Relaxed structures: P4/mmm NbRu(101) on Pm-3m SrTiO3(110)

3 cells of NbRu(101) on 2 of SrTiO3(110), with [1-1-1] along [1-10]; the film is strained by +4.9% and −1.2% in the plane and −2.3% along its normal. The learned potential PET-MAD placed the film on the substrate, for up to three pairs of terminations. DFT then relaxed up to 6 Å on each side of the interface, with the rest of the substrate held and the rest of the film rigid, and the same atoms of each slab alone.

The strained slab of P4/mmm NbRu(101) alone (18 Nb and 18 Ru atoms), relaxed in r2SCAN+rVV10:
36
Lattice="0 5.5182 0 -7.804 0 0 0 0 25.6" pbc="T T F"
Nb -6.391 0.565 7.216
Nb -3.789 2.404 7.216
Nb -1.188 4.243 7.217
Ru -1.191 1.481 7.473
Ru -6.394 3.319 7.473
Ru -3.794 5.161 7.473
Nb -2.493 0.564 9.448
Nb -7.697 2.405 9.449
Nb -5.095 4.244 9.448
Ru -5.093 1.486 9.485
Ru -2.494 3.325 9.483
Ru -7.692 5.167 9.484
Ru -1.198 1.492 11.647
Ru -6.396 3.333 11.648
Ru -3.798 5.171 11.648
Nb -6.397 0.571 11.741
Nb -3.794 2.408 11.74
Nb -1.192 4.247 11.74
Nb -2.478 0.546 13.896
Ru -5.08 1.466 13.896
Nb -7.681 2.386 13.896
Ru -2.478 3.305 13.896
Nb -5.08 4.225 13.896
Ru -7.681 5.145 13.896
Nb -6.359 0.516 16.113
Ru -1.155 1.433 16.149
Nb -3.757 2.356 16.113
Ru -6.357 3.272 16.149
Nb -1.156 4.195 16.113
Ru -3.756 5.112 16.149
Ru -5.049 1.425 18.145
Ru -2.448 3.264 18.145
Ru -7.65 5.103 18.145
Nb -2.457 0.514 18.343
Nb -7.66 2.354 18.343
Nb -5.058 4.193 18.343
